Relaxed structures from a DFT study of N on O's site in amorphous InGaZnO4 (cooled at 3 K/ps)

They can include metastable forms and reference structures, such as a clean host or a free molecule. Learned potentials proposed many of the starting structures, and made any amorphous part.

A periodic cell (Ga24In24NO95Zn24, charge +1), relaxed in r2SCAN:
168
Lattice="12.9457 0 0 0 12.9457 0 0 0 12.9457" pbc="T T T"
O 8.383 12.86 0.016
In 11.114 8.395 0.177
O 5.504 1.19 0.253
Zn 0.997 2.495 0.253
O 2.393 6.359 0.254
Zn 3.466 7.958 0.267
O 5.316 7.873 0.353
O 12.463 6.685 0.576
In 2.221 10.427 0.715
Ga 4.671 12.455 0.704
O 5.167 4.317 0.784
O 9.477 7.375 0.785
Ga 9.803 0.601 0.935
Ga 12.03 4.863 0.926
Zn 12.369 11.465 1.019
Zn 7.16 2.229 1.362
In 6.353 5.886 1.417
O 12.345 9.509 1.391
O 7.689 9.993 1.428
O 4.33 10.743 1.535
In 4.232 2.449 1.553
Ga 9.496 3.755 1.61
Zn 5.836 9.376 1.628
O 10.911 12.405 1.811
Ga 8.639 8.506 1.937
O 2.421 8.617 1.965
O 1.19 11.634 2.04
O 3.802 0.449 2.137
O 0.884 1.913 2.061
O 7.886 4.482 2.07
O 0.607 4.803 2.113
In 1.202 6.767 2.059
O 9.128 1.931 2.171
O 7.108 7.589 2.332
O 10.999 4.339 2.413
Zn 1.933 0.429 2.59
O 6.004 2.296 2.856
Ga 1.212 3.388 3.075
O 3.096 3.485 3.095
Ga 11.902 9.157 3.126
O 9.975 9.024 3.194
O 2.948 6.327 3.263
O 5.668 5.62 3.528
O 12.867 7.644 3.488
O 4.924 8.875 3.519
Ga 3.264 8.126 3.621
Zn 4.459 10.872 3.552
Zn 11.042 12.137 3.661
Ga 3.963 4.921 3.873
Ga 5.825 0.891 3.99
Zn 1.091 11.233 4.01
O 5.912 12.012 4.046
In 7.643 4.653 4.11
O 12.216 10.654 4.125
Zn 9.254 1.679 4.245
Zn 11.376 4.343 4.312
In 6.492 7.618 4.329
O 8.421 6.56 4.529
O 1.325 0.217 4.583
O 0.121 3.339 4.582
O 9.467 3.558 4.849
Ga 9.282 9.653 4.799
O 2.903 10.886 4.785
O 9.436 11.508 4.927
O 11.024 0.719 4.984
O 7.513 1.021 5.012
O 4.357 1.293 5.046
O 7.465 9.454 4.987
O 2.442 8.011 5.249
Zn 7.356 11.794 5.318
O 11.376 5.979 5.408
In 0.398 7.083 5.404
In 0.118 1.58 5.612
O 3.962 4.436 5.666
O 6.802 4.1 5.84
Ga 9.728 6.749 5.786
In 3.041 12.782 5.882
O 9.934 8.574 6.137
Ga 3.89 2.679 6.193
O 5.988 7.328 6.311
Ga 10.352 12.443 6.296
Zn 6.851 2.233 6.393
O 0.197 8.829 6.496
In 2.136 9.566 6.548
O 2.284 1.88 6.709
Ga 9.373 3.833 6.722
O 0.832 5.655 6.817
In 5.517 5.376 6.867
In 7.029 9.075 7.058
O 11.142 3.582 7.219
O 9.113 5.619 7.154
O 11.379 11.213 7.171
O 7.556 11.25 7.181
O 1.823 11.501 7.244
Zn 11.922 5.344 7.396
O 5.23 2.483 7.496
O 8.264 2.702 7.646
In 11.436 9.141 7.583
O 9.894 0.582 7.679
O 12.815 1.063 7.673
O 4.346 12.745 7.657
O 5.314 9.807 7.98
O 11.381 7.094 8.146
Zn 5.987 11.698 8.171
Zn 11.135 2.011 8.324
O 3.885 5.722 8.261
In 1.951 6.379 8.331
In 12.913 11.95 8.376
O 2.637 8.453 8.461
In 1.655 1.713 8.723
O 7.91 8.141 8.681
O 6.462 5.313 8.82
Zn 3.088 11.808 8.764
Ga 5.015 1.374 8.996
In 8.391 6.073 9.06
Ga 4.336 8.862 9.146
O 0.153 10.065 9.331
Ga 7.726 2.848 9.362
In 9.311 12.53 9.353
O 10.437 9.283 9.5
Ga 4.928 5.728 9.748
O 1.546 12.646 9.682
O 3.429 1.632 9.811
O 1.39 3.399 9.843
O 5.824 12.793 9.842
Ga 11.237 7.29 9.944
O 12.455 5.615 10.007
Ga 8.643 9.209 9.988
O 3.595 10.38 10.026
O 8.711 4.207 10.096
N 0.932 6.129 10.121
O 11.364 12.407 10.05
O 6.134 2.483 10.192
O 11.419 2.645 10.178
Zn 1.757 9.507 10.188
O 8.595 1.343 10.274
O 5.034 7.56 10.324
O 8.303 11.046 10.263
Ga 12.775 3.859 10.646
O 9.589 6.836 10.623
Zn 3.081 3.121 10.938
In 11.695 10.444 10.9
Zn 4.753 11.513 11.029
O 4.42 4.655 11.114
Zn 11.83 0.921 11.275
O 12.133 8.243 11.283
In 9.644 2.959 11.512
O 7.601 8.889 11.515
In 6.896 0.805 11.625
Ga 1.557 12.603 11.561
Ga 6.303 7.664 11.745
O 0.689 1.198 11.827
Zn 6.185 3.952 11.902
In 0.892 7.095 11.914
O 2.129 8.903 12.053
O 7.012 5.974 12.204
O 0.385 11.263 12.215
Zn 9.002 6.076 12.326
O 10.233 10.198 12.382
O 6.012 11.661 12.409
O 3.146 12.055 12.37
O 7.681 2.811 12.544
O 12.868 3.977 12.47
In 8.116 10.822 12.508
O 10.724 1.618 12.691
O 2.88 3.007 12.888
O 10.088 4.527 12.933
Zn 3.467 4.868 12.93

A periodic cell (Ga24In24NO95Zn24, charge +1), relaxed in HSE06:
168
Lattice="12.9457 0 0 0 12.9457 0 0 0 12.9457" pbc="T T T"
O 8.372 12.851 0.013
O 5.505 1.184 0.237
Zn 1.013 2.503 0.249
In 11.122 8.403 0.17
O 2.389 6.353 0.264
O 5.311 7.901 0.344
Zn 3.458 7.951 0.283
O 12.474 6.686 0.582
In 2.231 10.428 0.721
Ga 4.661 12.458 0.693
O 5.174 4.327 0.789
O 9.489 7.395 0.769
Ga 9.796 0.593 0.928
Ga 12.037 4.867 0.938
Zn 12.368 11.453 1.026
Zn 7.16 2.163 1.35
In 6.378 5.866 1.433
O 12.322 9.503 1.4
O 7.691 9.977 1.401
In 4.236 2.452 1.545
O 4.32 10.753 1.535
Ga 9.487 3.75 1.606
Zn 5.832 9.387 1.615
O 10.909 12.413 1.811
Ga 8.641 8.502 1.931
O 2.419 8.617 1.972
O 1.194 11.623 2.037
O 3.777 0.466 2.093
O 0.894 1.93 2.062
O 7.899 4.489 2.106
O 0.597 4.816 2.143
In 1.208 6.765 2.071
O 9.123 1.926 2.162
O 7.121 7.573 2.33
O 10.995 4.329 2.403
Zn 1.92 0.429 2.58
O 5.993 2.262 2.832
Ga 1.221 3.393 3.08
O 3.103 3.502 3.082
Ga 11.893 9.147 3.13
O 9.968 9.021 3.196
O 2.947 6.335 3.283
O 5.674 5.623 3.53
O 12.876 7.647 3.497
O 4.926 8.874 3.512
Ga 3.267 8.131 3.625
Zn 4.462 10.873 3.561
Zn 11.029 12.124 3.662
Ga 3.969 4.926 3.875
Ga 5.826 0.89 3.999
Zn 1.093 11.234 4.009
O 5.921 12.015 4.027
In 7.661 4.678 4.133
O 12.216 10.648 4.113
Zn 9.248 1.688 4.246
Zn 11.39 4.346 4.301
In 6.495 7.621 4.316
O 8.425 6.57 4.55
O 1.325 0.216 4.588
O 0.124 3.316 4.582
Ga 9.284 9.641 4.807
O 2.907 10.9 4.798
O 9.469 3.562 4.861
O 9.44 11.495 4.946
O 11.023 0.705 4.994
O 7.507 1.031 5.009
O 4.349 1.279 5.043
O 7.475 9.429 4.993
O 2.432 8.046 5.244
Zn 7.357 11.786 5.305
O 11.388 5.981 5.404
In 0.405 7.11 5.412
In 0.114 1.564 5.603
O 3.975 4.421 5.662
O 6.797 4.125 5.843
Ga 9.745 6.751 5.792
In 3.032 12.782 5.888
O 9.972 8.57 6.124
Ga 3.898 2.666 6.192
O 5.971 7.33 6.284
Ga 10.36 12.434 6.307
Zn 6.869 2.258 6.392
O 0.198 8.843 6.503
In 2.13 9.568 6.563
O 2.292 1.876 6.712
Ga 9.395 3.84 6.731
O 0.849 5.694 6.819
In 5.504 5.394 6.857
In 6.996 9.068 7.051
O 11.153 3.59 7.232
O 9.138 5.623 7.163
O 7.507 11.221 7.155
O 11.39 11.212 7.186
O 1.814 11.494 7.247
Zn 11.939 5.355 7.382
O 5.239 2.454 7.483
O 8.283 2.711 7.647
In 11.44 9.142 7.587
O 9.902 0.563 7.697
O 12.825 1.061 7.662
O 4.328 12.735 7.652
O 5.295 9.781 7.987
O 11.412 7.105 8.153
Zn 5.959 11.679 8.162
Zn 11.148 2.012 8.322
O 3.88 5.733 8.263
In 1.948 6.378 8.355
In 12.916 11.953 8.384
O 2.626 8.448 8.469
O 7.927 8.148 8.649
In 1.656 1.723 8.712
O 6.456 5.348 8.8
Zn 3.071 11.809 8.766
Ga 5.014 1.363 8.988
In 8.385 6.073 9.048
Ga 4.318 8.855 9.159
O 0.151 10.083 9.348
Ga 7.732 2.831 9.359
In 9.342 12.546 9.389
O 10.441 9.275 9.5
Ga 4.93 5.736 9.742
O 1.537 12.665 9.683
O 3.428 1.645 9.783
O 5.809 12.782 9.837
O 1.373 3.38 9.856
Ga 11.238 7.29 9.943
O 12.478 5.62 10.019
Ga 8.64 9.219 9.961
O 3.586 10.378 10.025
O 8.682 4.204 10.101
N 0.921 6.143 10.131
O 11.375 12.409 10.063
O 6.14 2.459 10.174
O 11.408 2.657 10.185
Zn 1.75 9.51 10.206
O 8.591 1.338 10.282
O 5.034 7.56 10.328
O 8.328 11.053 10.255
O 9.591 6.812 10.597
Ga 12.766 3.863 10.656
Zn 3.089 3.118 10.93
In 11.69 10.442 10.898
Zn 4.745 11.514 11.031
O 4.436 4.655 11.103
Zn 11.832 0.942 11.284
O 12.131 8.233 11.287
In 9.626 2.967 11.515
O 7.595 8.897 11.481
In 6.887 0.798 11.614
Ga 1.541 12.591 11.561
Ga 6.303 7.674 11.753
O 0.685 1.18 11.857
Zn 6.192 3.959 11.914
In 0.893 7.091 11.926
O 2.117 8.901 12.071
O 7.013 5.993 12.228
O 0.374 11.256 12.211
Zn 9.007 6.087 12.317
O 10.237 10.197 12.37
O 6.008 11.658 12.409
O 3.133 12.042 12.364
O 7.675 2.804 12.545
O 12.855 3.976 12.48
In 8.118 10.817 12.495
O 10.69 1.614 12.677
O 2.893 3.015 12.881
O 10.068 4.521 12.934
Zn 3.482 4.873 12.921

A periodic cell (Ga24In24NO95Zn24, net moment 1 μB), relaxed in r2SCAN:
168
Lattice="12.9457 0 0 0 12.9457 0 0 0 12.9457" pbc="T T T"
Zn 3.466 4.89 0.059
O 2.269 6.315 0.115
Zn 3.351 7.937 0.064
In 11.138 8.381 0.132
O 5.477 1.17 0.192
O 8.235 12.917 0.192
Zn 1.025 2.441 0.254
O 5.215 7.815 0.352
O 12.401 6.62 0.546
Ga 4.64 12.455 0.662
O 9.486 7.395 0.802
In 2.287 10.456 0.826
O 5.144 4.339 0.855
Ga 9.805 0.56 0.968
Ga 11.996 4.811 0.982
Zn 12.365 11.459 0.986
Zn 7.202 1.787 1.272
O 12.314 9.517 1.377
O 7.651 10.009 1.428
In 6.341 5.911 1.463
In 4.279 2.445 1.562
Ga 9.414 3.721 1.604
Zn 5.804 9.321 1.606
O 4.367 10.769 1.571
O 10.895 12.353 1.828
Ga 8.636 8.539 1.928
In 1.166 6.82 1.965
O 2.409 8.6 1.962
O 1.168 11.683 2.034
O 3.78 0.453 2.097
O 0.854 1.94 2.08
O 7.919 4.599 2.118
O 9.133 1.9 2.197
O 0.564 4.856 2.191
O 10.952 4.25 2.423
O 7.096 7.637 2.355
Zn 1.933 0.474 2.6
O 6.078 2.171 2.779
Ga 1.225 3.42 3.078
O 3.111 3.46 3.104
O 3.012 6.281 3.092
Ga 11.875 9.158 3.105
O 9.95 9.056 3.21
O 12.769 7.599 3.43
Ga 3.291 8.065 3.522
O 4.931 8.874 3.541
O 5.696 5.649 3.575
Zn 4.52 10.868 3.581
Zn 11.067 12.127 3.675
Ga 3.983 4.924 3.844
Ga 5.853 0.889 4.037
Zn 1.091 11.273 3.996
In 7.691 4.703 4.144
O 12.239 10.634 4.125
O 5.928 12.012 4.17
Zn 9.283 1.693 4.265
Zn 11.385 4.343 4.3
In 6.511 7.659 4.375
O 1.334 0.249 4.584
O 0.141 3.365 4.598
O 8.444 6.615 4.579
O 2.921 10.934 4.748
Ga 9.321 9.655 4.849
O 9.491 3.567 4.888
O 9.466 11.514 4.938
O 11.058 0.727 4.976
O 7.542 1.041 5.041
O 4.351 1.332 5.031
O 2.324 8.011 5.05
O 7.497 9.49 5.084
In 0.367 7.084 5.348
O 11.383 5.958 5.439
Zn 7.421 11.85 5.406
In 0.139 1.61 5.632
O 3.964 4.467 5.642
O 6.801 4.111 5.837
Ga 9.754 6.766 5.842
In 3.045 12.818 5.893
Ga 3.881 2.718 6.19
O 10.009 8.582 6.177
Ga 10.411 12.437 6.293
Zn 6.872 2.258 6.411
O 6.024 7.355 6.362
In 2.162 9.593 6.381
O 0.255 8.753 6.568
O 2.279 1.922 6.728
Ga 9.422 3.842 6.76
O 0.875 5.697 6.82
In 5.531 5.388 6.873
In 7.114 9.091 7.131
O 11.45 11.198 7.124
O 9.127 5.621 7.188
O 1.806 11.511 7.182
O 11.182 3.585 7.273
O 7.689 11.382 7.288
Zn 11.983 5.343 7.403
O 5.232 2.474 7.473
O 9.897 0.584 7.645
O 12.82 1.091 7.686
O 8.287 2.722 7.661
In 11.52 9.122 7.685
O 4.336 12.729 7.662
O 3.14 8.403 7.81
In 2.131 6.553 8.137
O 11.419 7.043 8.231
Zn 6.05 11.766 8.226
Zn 11.113 1.975 8.342
O 3.888 5.497 8.265
O 5.603 9.88 8.261
In 12.938 11.952 8.375
O 7.967 8.111 8.71
Zn 3.047 11.737 8.722
In 1.603 1.814 8.759
O 6.467 5.29 8.837
Ga 4.957 1.388 8.979
In 8.375 6.057 9.094
Ga 4.372 8.865 9.077
In 9.243 12.443 9.245
O 0.168 10.064 9.321
Ga 7.71 2.845 9.368
O 10.377 9.402 9.46
O 1.571 12.689 9.647
O 3.39 1.761 9.778
Ga 4.912 5.68 9.756
O 1.322 3.547 9.886
O 5.699 12.799 9.875
Ga 11.202 7.11 10.027
N 1.729 7.315 10.042
O 3.487 10.285 9.957
O 11.311 12.393 9.972
O 8.713 4.187 10.12
Ga 8.639 9.171 10.069
O 8.545 1.276 10.246
O 6.113 2.469 10.166
O 11.366 2.562 10.204
O 5.007 7.523 10.291
Zn 1.653 9.282 10.334
O 8.252 11.048 10.319
O 12.198 5.568 10.46
Ga 12.646 3.805 10.706
O 9.484 6.937 10.674
In 11.654 10.437 10.86
Zn 3.058 3.182 10.974
Zn 4.649 11.406 11.008
O 4.448 4.657 11.177
O 12.139 8.206 11.24
Zn 11.823 0.816 11.268
In 6.83 0.764 11.533
In 9.6 2.89 11.529
O 7.514 8.889 11.547
Ga 1.53 12.6 11.525
O 0.7 1.244 11.744
In 0.665 6.589 11.704
Ga 6.241 7.633 11.751
Zn 6.195 3.956 11.994
O 0.207 11.412 12.139
O 2.121 9.135 12.222
O 6.999 5.968 12.252
O 10.172 10.163 12.349
O 3.123 12.083 12.348
Zn 8.993 6.065 12.373
O 5.951 11.629 12.36
O 12.899 3.948 12.542
In 8.058 10.842 12.516
O 7.668 2.781 12.573
O 10.695 1.516 12.666
O 2.891 3.013 12.919
O 10.054 4.476 12.939

A periodic cell (Ga24In24NO95Zn24, net moment 1 μB), relaxed in HSE06:
168
Lattice="12.9457 0 0 0 12.9457 0 0 0 12.9457" pbc="T T T"
Zn 3.475 4.889 0.037
O 2.266 6.31 0.122
Zn 3.346 7.931 0.089
In 11.135 8.393 0.125
O 5.467 1.167 0.169
O 8.23 12.913 0.191
Zn 1.04 2.444 0.265
O 5.217 7.842 0.341
O 12.416 6.625 0.551
Ga 4.63 12.458 0.649
O 9.493 7.413 0.786
In 2.299 10.452 0.831
O 5.147 4.353 0.857
Ga 9.798 0.559 0.967
Ga 12.01 4.82 0.992
Zn 12.365 11.449 0.994
Zn 7.201 1.765 1.256
O 12.288 9.511 1.382
O 7.651 9.988 1.4
In 6.362 5.894 1.476
In 4.28 2.447 1.55
Ga 9.419 3.725 1.613
Zn 5.799 9.329 1.599
O 4.356 10.776 1.569
O 10.901 12.372 1.832
Ga 8.636 8.534 1.926
In 1.17 6.813 1.981
O 2.407 8.588 1.966
O 1.177 11.665 2.032
O 3.763 0.467 2.06
O 0.87 1.947 2.091
O 7.926 4.591 2.147
O 9.135 1.905 2.191
O 0.565 4.859 2.211
O 10.954 4.269 2.42
O 7.107 7.619 2.355
Zn 1.928 0.465 2.597
O 6.064 2.145 2.752
Ga 1.235 3.42 3.088
O 3.12 3.472 3.093
O 3.001 6.286 3.13
Ga 11.866 9.147 3.106
O 9.944 9.05 3.211
O 12.777 7.602 3.438
Ga 3.286 8.069 3.532
O 4.928 8.867 3.534
O 5.699 5.647 3.574
Zn 4.513 10.864 3.585
Zn 11.05 12.11 3.68
Ga 3.988 4.924 3.847
Ga 5.848 0.886 4.027
Zn 1.09 11.269 3.996
O 12.239 10.625 4.113
O 5.938 12.013 4.116
In 7.704 4.719 4.164
Zn 9.274 1.699 4.264
Zn 11.399 4.347 4.299
In 6.511 7.654 4.362
O 1.332 0.24 4.59
O 0.141 3.338 4.601
O 8.447 6.615 4.596
O 2.923 10.94 4.767
O 9.492 3.57 4.897
Ga 9.322 9.639 4.855
O 11.047 0.711 4.994
O 7.529 1.049 5.027
O 4.345 1.31 5.024
O 2.304 8.052 5.047
O 9.468 11.496 4.952
O 7.507 9.45 5.072
O 11.394 5.964 5.44
In 0.363 7.12 5.36
Zn 7.41 11.833 5.365
In 0.128 1.585 5.62
O 3.98 4.449 5.639
O 6.804 4.134 5.844
Ga 9.765 6.767 5.846
In 3.035 12.815 5.9
Ga 3.89 2.699 6.182
O 10.048 8.575 6.162
O 6.002 7.356 6.335
Ga 10.404 12.422 6.311
Zn 6.888 2.276 6.405
In 2.153 9.602 6.397
O 0.253 8.767 6.592
O 2.288 1.913 6.724
Ga 9.436 3.848 6.765
O 0.885 5.739 6.822
In 5.524 5.402 6.865
In 7.077 9.092 7.115
O 11.463 11.199 7.133
O 9.148 5.624 7.195
O 7.615 11.323 7.22
O 1.796 11.511 7.186
O 11.186 3.595 7.285
Zn 11.995 5.354 7.391
O 5.239 2.442 7.453
O 9.9 0.554 7.678
O 12.828 1.09 7.674
O 8.303 2.722 7.658
In 11.514 9.125 7.7
O 4.325 12.712 7.656
O 3.136 8.414 7.812
In 2.139 6.571 8.141
O 11.434 7.052 8.25
Zn 6.035 11.739 8.223
Zn 11.128 1.979 8.342
O 3.89 5.521 8.261
O 5.611 9.847 8.31
In 12.938 11.952 8.38
In 1.608 1.811 8.74
O 7.996 8.123 8.665
Zn 3.032 11.743 8.726
O 6.462 5.33 8.82
Ga 4.96 1.371 8.961
In 8.371 6.065 9.08
Ga 4.354 8.859 9.097
O 0.16 10.081 9.339
In 9.303 12.476 9.325
Ga 7.722 2.829 9.363
O 10.364 9.453 9.449
O 1.558 12.702 9.649
O 3.393 1.758 9.744
Ga 4.913 5.688 9.751
O 1.314 3.507 9.897
O 5.696 12.79 9.868
Ga 11.214 7.07 10.039
N 1.732 7.326 10.043
Ga 8.622 9.209 10.02
O 3.478 10.288 9.96
O 11.338 12.409 9.998
O 6.12 2.444 10.132
O 8.692 4.185 10.116
O 11.36 2.579 10.214
O 8.547 1.282 10.267
O 5.002 7.519 10.303
O 8.251 11.078 10.312
Zn 1.651 9.305 10.351
O 12.245 5.57 10.487
Ga 12.655 3.801 10.729
O 9.494 6.897 10.65
In 11.648 10.44 10.862
Zn 3.071 3.156 10.964
Zn 4.649 11.413 11.008
O 4.459 4.647 11.159
O 12.118 8.202 11.24
Zn 11.834 0.85 11.291
In 6.816 0.767 11.523
In 9.585 2.905 11.535
O 7.516 8.897 11.502
Ga 1.518 12.583 11.527
In 0.677 6.636 11.716
O 0.707 1.223 11.781
Ga 6.246 7.647 11.755
Zn 6.198 3.971 12.005
O 0.199 11.401 12.14
O 2.116 9.131 12.241
O 6.997 5.987 12.272
O 10.174 10.176 12.345
O 3.116 12.07 12.342
Zn 8.994 6.074 12.367
O 5.951 11.63 12.362
In 8.057 10.84 12.505
O 7.653 2.776 12.561
O 12.872 3.919 12.565
O 10.661 1.52 12.658
O 2.903 3.017 12.911
O 10.031 4.472 12.944

A periodic cell (Ga24In24NO95Zn24, charge -1), relaxed in r2SCAN:
168
Lattice="12.9457 0 0 0 12.9457 0 0 0 12.9457" pbc="T T T"
O 2.914 2.958 0.021
Zn 3.453 4.847 0.129
Zn 3.363 7.903 0.11
In 11.167 8.324 0.075
O 5.559 1.171 0.19
O 2.273 6.286 0.191
Zn 1.032 2.425 0.273
O 5.238 7.776 0.336
O 8.258 12.883 0.276
O 12.415 6.587 0.479
Ga 4.678 12.452 0.654
O 5.193 4.309 0.809
O 9.492 7.375 0.755
In 2.305 10.444 0.78
Ga 11.9 4.778 0.911
Ga 9.848 0.579 0.987
Zn 12.413 11.472 0.981
Zn 7.238 1.634 1.309
O 12.302 9.521 1.319
Ga 9.247 3.669 1.376
O 7.675 9.993 1.415
In 6.362 5.904 1.456
O 4.398 10.756 1.55
In 4.333 2.449 1.583
Zn 5.826 9.288 1.598
O 10.946 12.351 1.826
In 1.125 6.782 1.948
Ga 8.647 8.505 1.895
O 2.404 8.584 1.941
O 1.22 11.683 2.018
O 3.827 0.454 2.091
O 0.861 1.926 2.097
O 9.121 1.84 2.239
O 7.947 4.686 2.152
O 0.443 4.847 2.233
O 10.825 4.14 2.301
O 7.089 7.649 2.357
Zn 1.976 0.484 2.586
O 6.113 2.176 2.8
Ga 11.873 9.188 3.049
Ga 1.204 3.426 3.075
O 3.104 3.476 3.105
O 2.943 6.265 3.157
O 9.96 9.05 3.175
O 12.752 7.625 3.381
Ga 3.275 8.059 3.504
O 4.919 8.862 3.541
O 5.659 5.651 3.564
Zn 4.542 10.87 3.561
Zn 11.081 12.14 3.683
Ga 3.96 4.927 3.9
Zn 1.117 11.307 3.977
Ga 5.892 0.916 4.08
Zn 11.329 4.322 4.149
O 12.272 10.64 4.092
O 5.947 12.032 4.142
Zn 9.295 1.706 4.24
In 7.66 4.661 4.161
In 6.497 7.634 4.385
O 1.356 0.282 4.583
O 0.093 3.352 4.58
O 8.415 6.592 4.572
O 2.949 10.983 4.735
Ga 9.326 9.64 4.813
O 9.464 3.557 4.922
O 9.491 11.497 4.934
O 11.057 0.714 5.003
O 2.303 8.061 5.03
O 7.509 9.477 5.044
O 7.563 1.048 5.09
O 4.413 1.374 5.094
O 11.381 5.93 5.341
In 0.351 7.089 5.278
Zn 7.439 11.84 5.368
In 0.111 1.614 5.631
O 3.965 4.486 5.705
Ga 9.767 6.745 5.771
O 6.751 4.125 5.869
In 3.061 12.865 5.898
O 10.048 8.561 6.12
Ga 3.948 2.745 6.27
In 2.146 9.648 6.342
Ga 10.408 12.416 6.319
O 6.047 7.375 6.393
Zn 6.953 2.28 6.47
O 0.287 8.698 6.596
O 0.855 5.688 6.729
O 2.337 1.942 6.764
Ga 9.42 3.83 6.794
In 5.496 5.439 7.009
In 7.129 9.143 7.113
O 11.522 11.193 7.082
O 9.22 5.638 7.177
O 7.684 11.362 7.233
O 1.822 11.553 7.165
O 11.19 3.551 7.26
Zn 11.963 5.318 7.307
O 5.306 2.517 7.585
In 11.523 9.116 7.647
O 9.897 0.542 7.69
O 12.846 1.082 7.683
O 4.347 12.775 7.676
O 8.287 2.782 7.807
O 3.04 8.528 7.855
In 1.98 6.685 8.057
O 5.544 9.944 8.124
O 11.474 7.032 8.203
Zn 6.068 11.817 8.175
Zn 11.119 1.95 8.338
O 3.84 5.687 8.289
In 0.031 11.931 8.382
O 8.003 8.202 8.704
Zn 3.072 11.736 8.708
In 1.637 1.799 8.77
O 6.623 5.161 8.762
In 8.417 6.182 9.038
Ga 4.395 8.924 9.033
Ga 4.991 1.42 9.056
Ga 7.335 3.497 9.232
O 0.298 10.02 9.316
O 10.433 9.509 9.399
In 9.327 12.442 9.363
O 1.604 12.698 9.644
O 3.42 1.765 9.837
O 1.331 3.507 9.903
O 5.767 12.849 9.858
Ga 11.288 7.06 9.999
O 3.534 10.326 9.959
O 11.414 12.37 9.998
Ga 3.867 6.146 10.077
N 2.144 7.065 10.131
Ga 8.749 9.16 10.126
O 11.381 2.539 10.19
O 8.704 4.327 10.189
O 5.061 7.637 10.258
Zn 1.773 9.108 10.286
O 8.255 11.023 10.331
O 6.182 2.589 10.362
O 12.253 5.538 10.436
O 8.644 1.137 10.455
O 9.549 7.064 10.631
Ga 12.656 3.772 10.72
In 11.779 10.388 10.845
Zn 3.049 3.2 11.011
Zn 4.694 11.411 11.001
O 4.268 4.781 11.207
O 12.234 8.175 11.186
Zn 11.829 0.822 11.305
In 9.555 2.846 11.416
In 6.904 0.724 11.527
Ga 1.57 12.595 11.519
In 0.766 6.557 11.645
O 7.549 8.858 11.56
Ga 6.262 7.606 11.713
O 0.715 1.217 11.77
Zn 6.21 4 11.967
O 7.016 5.948 12.236
O 2.166 9.094 12.201
O 10.193 10.076 12.237
O 0.292 11.373 12.158
Zn 9.013 6.044 12.271
O 5.99 11.641 12.342
O 3.168 12.093 12.345
O 0.001 3.937 12.54
In 8.09 10.822 12.512
O 10.714 1.556 12.686
O 10.129 4.517 12.813
O 7.889 2.938 12.862
